Relaxed point defects in Bi3AsO7 (R3m)

Each is one defect in a periodic cell, named by the atoms that it adds and removes. Nearby atoms may have rearranged, and its site needn't be the most stable one. Unless it was free, the lattice is the bulk crystal's, which may come from another functional.

Pb in place of one Bi atom (As6Bi17O42Pb, charge -1), loosely relaxed in r2SCAN:
66
Lattice="0 9.2105 3.0967 -7.9765 4.6052 -3.0967 -7.9765 0 9.29" pbc="T T T"
O -5.379 3.008 -0.779
O -8.019 7.578 -0.789
As -3.999 2.159 -0.21
Bi -10.078 5.868 -0.058
As -7.955 9.152 -0.124
Bi -5.713 5.74 -0.029
O -1.528 0.778 0.691
O -7.994 12.077 0.691
O -3.897 5.032 0.814
O -5.427 7.691 0.781
O -3.964 2.113 1.518
O -7.872 9.12 1.61
O -7.98 3.023 2.201
O -6.617 5.463 2.248
O -9.377 5.419 2.288
O -4.057 9.762 2.285
O -1.409 5.393 2.572
As -7.974 4.613 2.856
Bi -6.168 8.084 3.048
Bi -11.989 4.526 3.086
Bi -3.915 4.627 3.124
Bi -1.965 8.017 3.118
Bi -9.911 8.069 3.147
Bi -7.994 11.326 3.067
O -5.448 3.268 3.71
O -10.462 3.239 3.841
O -9.49 10.025 3.846
O -3.95 0.575 3.861
O -2.531 3.19 3.85
O -8.034 7.413 3.897
O -6.499 10.038 3.853
O -7.941 4.533 4.579
O -11.988 11.54 4.702
O -6.55 0.96 5.379
O -12.008 5.385 5.369
O -13.443 7.771 5.352
O -10.672 7.808 5.405
O -5.349 7.769 5.423
O -4.032 5.32 5.493
O -2.573 7.69 5.497
As -12.063 6.982 5.995
Bi -6.217 3.644 6.051
As -4.003 6.936 6.068
Bi -5.774 10.49 6.102
Bi -9.927 3.612 6.182
Bi -13.854 10.453 6.187
Bi -10.117 10.488 6.18
Bi -8.026 6.943 6.267
O -8.047 2.948 6.908
O -14.432 5.43 6.925
O -9.529 5.582 6.852
O -6.549 5.578 6.921
O -11.976 9.832 6.952
O -13.475 12.416 6.958
O -12.084 6.978 7.719
O -10.594 2.92 8.422
O -7.848 7.727 8.498
O -14.588 9.973 8.49
O -9.344 10.051 8.467
As -7.917 9.332 9.089
Bi -7.987 2.058 9.185
Bi -11.856 8.929 9.28
Bi -14.072 12.692 9.277
Pb -9.813 5.648 9.418
O -10.319 7.731 10.109
O -7.885 9.342 10.81

Pb in place of one Bi atom (As6Bi17O42Pb, charge +1), loosely relaxed in r2SCAN:
66
Lattice="0 9.2105 3.0967 -7.9765 4.6052 -3.0967 -7.9765 0 9.29" pbc="T T T"
O -5.37 3.082 -0.763
O -7.965 7.53 -0.792
As -8.022 9.17 -0.28
As -3.955 2.301 -0.186
Bi -6.102 5.797 0.136
O -1.475 0.869 0.684
O -7.913 12.033 0.674
O -4.166 5.108 0.799
O -5.525 7.711 0.837
O -8.158 9.264 1.434
O -3.968 2.222 1.541
O -1.348 5.336 1.973
O -3.845 9.981 2.161
O -8.056 3.015 2.339
O -9.442 5.444 2.301
O -6.671 5.399 2.406
Bi -1.757 8.148 2.925
Bi -2.254 1.235 2.97
As -8.098 4.613 2.958
Bi -9.708 8.154 2.964
Bi -7.936 11.382 3.037
Bi -11.959 4.474 3.105
Bi -4.039 4.556 3.167
Bi -5.931 8.108 3.23
O -2.527 3.215 3.778
O -7.86 7.545 3.842
O -9.465 10.123 3.777
O -6.416 10.084 3.77
O -4.083 0.609 3.877
O -10.489 3.147 3.889
O -5.54 3.235 3.886
O -8.162 4.658 4.702
O -11.859 11.587 4.661
O -2.693 7.822 5.289
O -6.541 0.897 5.429
O -3.98 5.362 5.425
O -13.335 7.614 5.425
O -10.518 7.679 5.428
O -11.846 5.256 5.483
O -5.461 7.717 5.545
As -11.906 6.882 6.018
As -3.977 6.97 6.03
Bi -9.711 3.477 6.117
Bi -10.185 10.444 6.085
Bi -7.936 6.735 6.238
Bi -5.952 10.489 6.247
Bi -5.926 3.497 6.293
Bi -13.967 10.473 6.27
O -7.846 2.849 6.918
O -12.06 9.77 6.893
O -14.422 5.425 7.013
O -6.406 5.455 6.981
O -13.499 12.411 6.976
O -9.356 5.388 7.325
O -11.968 6.912 7.751
O -7.887 7.738 8.363
O -14.538 9.919 8.508
O -9.347 10.128 8.482
O -10.575 3.265 8.579
Pb -10.379 5.657 9.133
As -7.959 9.298 9.067
Bi -11.983 8.908 9.166
Bi -7.9 2.139 9.281
Bi -13.95 12.705 9.365
O -10.382 7.62 9.897
O -8.013 9.231 10.798

Pb in place of one Bi atom (As6Bi17O42Pb, atomic moments summing to 0.9 μB), loosely relaxed in r2SCAN:
66
Lattice="0 9.2105 3.0967 -7.9765 4.6052 -3.0967 -7.9765 0 9.29" pbc="T T T"
O -7.952 7.535 -0.77
O -5.385 2.974 -0.739
As -3.968 2.156 -0.208
As -7.935 9.137 -0.164
Bi -10.152 5.894 -0.121
Bi -5.977 5.688 0.115
O -1.46 0.845 0.716
O -7.842 12.049 0.675
O -4.087 4.979 0.825
O -5.467 7.614 0.797
O -3.951 2.074 1.517
O -7.972 9.166 1.566
O -3.978 9.789 2.224
O -8.004 3.061 2.262
O -1.27 5.406 2.252
O -9.435 5.457 2.362
O -6.671 5.492 2.369
As -8.05 4.635 2.941
Bi -1.737 8.115 2.954
Bi -7.992 11.368 3.05
Bi -12.008 4.465 3.057
Bi -9.83 8.099 3.078
Bi -6.098 8.123 3.137
Bi -3.937 4.686 3.18
O -5.428 3.317 3.764
O -2.486 3.273 3.75
O -9.511 10.084 3.797
O -4.002 0.626 3.862
O -10.496 3.189 3.853
O -7.98 7.506 3.919
O -6.506 10.082 3.855
O -8.016 4.575 4.676
O -11.883 11.65 4.654
O -13.381 7.649 5.331
O -2.61 7.748 5.317
O -6.58 0.95 5.415
O -11.904 5.298 5.408
O -10.585 7.727 5.378
O -5.393 7.775 5.445
O -4.033 5.359 5.499
As -11.973 6.912 5.979
As -3.974 6.995 6.024
Bi -9.822 3.505 6.147
Bi -10.203 10.471 6.096
Bi -5.827 10.556 6.141
Bi -6.101 3.617 6.171
Bi -7.988 6.858 6.284
Bi -14.016 10.447 6.294
O -12.084 9.795 6.836
O -7.953 2.908 6.956
O -14.361 5.397 6.972
O -6.469 5.555 7.023
O -13.544 12.395 6.979
O -9.458 5.471 7.052
O -11.988 6.955 7.703
O -7.935 7.761 8.441
O -10.603 3.022 8.454
O -9.385 10.135 8.463
O -14.459 9.882 8.585
As -7.984 9.354 9.074
Bi -7.878 2.082 9.236
Pb -10.17 5.659 9.247
Bi -11.984 8.877 9.173
Bi -13.879 12.665 9.385
O -10.414 7.675 10.003
O -8.043 9.313 10.805
